Tetragonal Na4SrSe2I2 from first principles

Na4SrSe2I2 was built from Li4SrSe2I2 (P4/mmm; itself a randomly generated crystal) by replacing Li by Na.

Structure relaxed by PBEsol in the program VASP. Also run on that structure: the hybrid HSE06@PBE (GPAW). Relaxed separately: the machine-learned potential PET-OMat-S.

Computing times, on virtual CPUs of a shared server
Method | k-points | One run
PBEsol (VASP) | 6×6×2 | not given
HSE06@PBE (GPAW) | 3×3×1 | 50 s on 2 CPUs
PET-OMat-S | n/a | under 1 s on 1 CPU
One run is the wall time to compute the 9-atom cell from scratch, at fixed geometry with those k-points, plus any analysis of its bands, orbitals and charges, which differs between methods.

A machine-learned potential finds that this structure, once disturbed, distorts and gains at least 21 meV per atom. Spin-orbit coupling is left out of the properties listed below, though the crystal holds I. The formation energy's elemental references include the I2 molecule.

Property | PBEsol | HSE06@PBE | PET-OMat-S
Band gap (eV) | 2.08 | 3.09 | n/a
Formation energy (eV/atom) | −1.263 | n/a | −1.288
Volume per atom (Å³) | 34.86 | n/a | 36.42
Bulk modulus (GPa) | 18 | n/a | 17
Harmonic-mean electron mass (m_e) | 0.268 | n/a | n/a
Harmonic-mean hole mass (m_e) | 0.86 | n/a | n/a
Shear modulus (GPa) | 5 | n/a | 6
Debye temperature from elasticity (K) | 134 | n/a | 140

In PBEsol the gap is direct; the valence edge is mainly Se p; the conduction edge is mainly I s, Na s and Se s.

At 0 K, PBEsol finds it unstable, with imaginary vibration at the zone centre (down to 28i cm⁻¹).

The crystal is tetragonal (P4/mmm). Its primitive cell in POSCAR format:
Na4SrSe2I2
1.0
5.1698 0 0
0 5.1698 0
0 0 11.7389
Na Se Sr I
4 2 1 2
Direct
0 0.5 0.1761
0.5 0 0.1761
0 0.5 0.8239
0.5 0 0.8239
0.5 0.5 0.2512
0.5 0.5 0.7488
0.5 0.5 0.5
0 0 0
0 0 0.5

Na has 2 I at 3.31 and 2 Se at 2.73 Å; Sr has 4 I at 3.66 and 2 Se at 2.92 Å.